Relaxed structures: La2NiIn10

One point defect at a time was put into La2NiIn10: La vacancy; In-on-La antisite. The perfect cell has 26 atoms. Its lattice was held, and the atoms relaxed.

La2NiIn10 (I4/mmm), relaxed in r2SCAN:
{"group": "I4/mmm", "cell": {"a": 4.73, "c": 30.228}, "sites": [["In", "4d", 0, 0.5, 0.25], ["In", "4e", 0, 0, 0.306], ["In", "4e", 0, 0, 0.3956], ["In", "8g", 0, 0.5, 0.0469], ["La", "4e", 0, 0, 0.1339], ["Ni", "2a", 0, 0, 0]]}

La2NiIn10 (I4/mmm), relaxed in PBEsol:
{"group": "I4/mmm", "cell": {"a": 4.659, "c": 30.262}, "sites": [["In", "4d", 0, 0.5, 0.25], ["In", "4e", 0, 0, 0.3067], ["In", "4e", 0, 0, 0.3956], ["In", "8g", 0, 0.5, 0.0468], ["La", "4e", 0, 0, 0.1346], ["Ni", "2a", 0, 0, 0]]}

La2NiIn10 (I4/mmm), relaxed in r2SCAN+SOC:
{"group": "I4/mmm", "cell": {"a": 4.728, "c": 30.204}, "sites": [["In", "4d", 0, 0.5, 0.25], ["In", "4e", 0, 0, 0.306], ["In", "4e", 0, 0, 0.3957], ["In", "8g", 0, 0.5, 0.0469], ["La", "4e", 0, 0, 0.1341], ["Ni", "2a", 0, 0, 0]]}

A neutral La vacancy in La2NiIn10 (I4/mmm), 26-atom cell, relaxed in r2SCAN:
25
Lattice="4.7304 4.7304 0 4.7304 -4.7304 0 -2.3652 -2.3652 -15.1139" pbc="T T T"
In 2.366 -4.799 -13.664
In -0.069 -2.364 -13.664
In 4.799 -2.366 -13.664
In 2.364 0.069 -13.664
In 0 0 -11.962
In 4.73 0 -11.965
La 2.365 -2.365 -11.073
In 4.73 0 -9.253
In 0 0 -9.25
In 4.757 -2.365 -7.547
In 2.366 0.027 -7.547
In 7.095 -0.027 -7.547
In 4.704 2.365 -7.547
In 2.365 -2.365 -5.873
In 2.365 2.365 -5.804
La 4.73 0 -4.16
La 0 0 -4.07
In 2.365 -2.365 -3.166
In 2.365 2.365 -3.118
In 4.721 -2.339 -1.406
In 2.392 -0.01 -1.406
In 7.069 0.01 -1.406
In 4.74 2.339 -1.406
Ni 0 0 -0.117
Ni 4.73 0 -0.015

A neutral La vacancy in La2NiIn10 (I4/mmm), 26-atom cell, relaxed in PBEsol:
25
Lattice="4.6594 4.6594 0 4.6594 -4.6594 0 -2.3297 -2.3297 -15.131" pbc="T T T"
In 2.331 -4.71 -13.689
In -0.051 -2.328 -13.689
In 4.71 -2.331 -13.689
In 2.328 0.051 -13.689
In 0 0 -11.965
In 4.659 0 -11.97
La 2.33 -2.33 -11.082
In 0 0 -9.268
In 4.659 0 -9.274
In 4.681 -2.328 -7.546
In 2.332 0.021 -7.546
In 6.987 -0.021 -7.546
In 4.638 2.328 -7.546
In 2.33 -2.33 -5.856
In 2.33 2.33 -5.797
La 4.659 0 -4.181
La 0 0 -4.091
In 2.33 -2.33 -3.172
In 2.33 2.33 -3.131
In 4.651 -2.308 -1.413
In 2.352 -0.008 -1.413
In 6.967 0.008 -1.413
In 4.667 2.308 -1.413
Ni 0 0 -0.099
Ni 4.659 0 -0.014

A neutral La vacancy in La2NiIn10 (I4/mmm), 26-atom cell, relaxed in r2SCAN+SOC:
25
Lattice="4.7279 4.7279 0 4.7279 -4.7279 0 -2.3639 -2.3639 -15.102" pbc="T T T"
In 2.365 -4.797 -13.652
In -0.069 -2.363 -13.652
In 4.797 -2.365 -13.652
In 2.363 0.069 -13.652
In 0 0 -11.953
In 4.728 0 -11.956
La 2.364 -2.364 -11.062
In 0 0 -9.242
In 4.728 0 -9.245
In 4.755 -2.363 -7.541
In 2.365 0.027 -7.541
In 7.091 -0.027 -7.541
In 4.701 2.363 -7.541
In 2.364 -2.364 -5.869
In 2.364 2.364 -5.8
La 4.728 0 -4.16
La 0 0 -4.07
In 2.364 -2.364 -3.163
In 2.364 2.364 -3.115
In 4.718 -2.337 -1.405
In 2.391 -0.01 -1.405
In 7.065 0.01 -1.405
In 4.738 2.337 -1.405
Ni 0 0 -0.116
Ni 4.728 0 -0.015

A neutral In-on-La antisite in La2NiIn10 (I4/mmm), 26-atom cell, relaxed in r2SCAN:
26
Lattice="4.7304 4.7304 0 4.7304 -4.7304 0 -2.3652 -2.3652 -15.1139" pbc="T T T"
In 2.366 -4.772 -13.691
In -0.042 -2.364 -13.691
In 4.772 -2.366 -13.691
In 2.364 0.042 -13.691
In 0 0 -11.968
In 4.73 0 -11.972
La 2.365 -2.365 -11.047
In 2.365 2.365 -10.859
In 0 0 -9.252
In 4.73 0 -9.257
In 4.747 -2.364 -7.548
In 2.366 0.017 -7.548
In 7.095 -0.017 -7.548
In 4.714 2.364 -7.548
In 2.365 -2.365 -5.872
In 2.365 2.365 -5.828
La 0 0 -4.061
La 4.73 0 -4.132
In 2.365 -2.365 -3.17
In 2.365 2.365 -3.14
In 4.724 -2.347 -1.424
In 2.384 -0.007 -1.424
In 7.077 0.007 -1.424
In 4.737 2.347 -1.424
Ni 0 0 -0.103
Ni 4.73 0 -0.051

A neutral In-on-La antisite in La2NiIn10 (I4/mmm), 26-atom cell, relaxed in PBEsol:
26
Lattice="4.6594 4.6594 0 4.6594 -4.6594 0 -2.3297 -2.3297 -15.131" pbc="T T T"
In 2.331 -4.694 -13.713
In -0.035 -2.329 -13.713
In 4.694 -2.331 -13.713
In 2.329 0.035 -13.713
In 0 0 -11.977
In 4.659 0 -11.983
La 2.33 -2.33 -11.045
In 2.33 2.33 -10.791
In 0 0 -9.28
In 4.659 0 -9.288
In 4.672 -2.327 -7.557
In 2.332 0.013 -7.557
In 6.987 -0.013 -7.557
In 4.647 2.327 -7.557
In 2.33 -2.33 -5.861
In 2.33 2.33 -5.825
La 4.659 0 -4.17
La 0 0 -4.074
In 2.33 -2.33 -3.18
In 2.33 2.33 -3.155
In 4.654 -2.311 -1.429
In 2.349 -0.006 -1.429
In 6.97 0.006 -1.429
In 4.665 2.311 -1.429
Ni 0 0 -0.098
Ni 4.659 0 -0.049

A neutral In-on-La antisite in La2NiIn10 (I4/mmm), 26-atom cell, relaxed in r2SCAN+SOC:
26
Lattice="4.7279 4.7279 0 4.7279 -4.7279 0 -2.3639 -2.3639 -15.102" pbc="T T T"
In 2.365 -4.769 -13.679
In -0.042 -2.363 -13.679
In 4.769 -2.365 -13.679
In 2.363 0.042 -13.679
In 0 0 -11.958
In 4.728 0 -11.963
La 2.364 -2.364 -11.041
In 2.364 2.364 -10.86
In 0 0 -9.244
In 4.728 0 -9.248
In 4.745 -2.363 -7.542
In 2.365 0.017 -7.542
In 7.091 -0.017 -7.542
In 4.711 2.363 -7.542
In 2.364 -2.364 -5.868
In 2.364 2.364 -5.823
La 0 0 -4.061
La 4.728 0 -4.13
In 2.364 -2.364 -3.168
In 2.364 2.364 -3.136
In 4.721 -2.346 -1.423
In 2.382 -0.007 -1.423
In 7.074 0.007 -1.423
In 4.735 2.346 -1.423
Ni 0 0 -0.102
Ni 4.728 0 -0.05
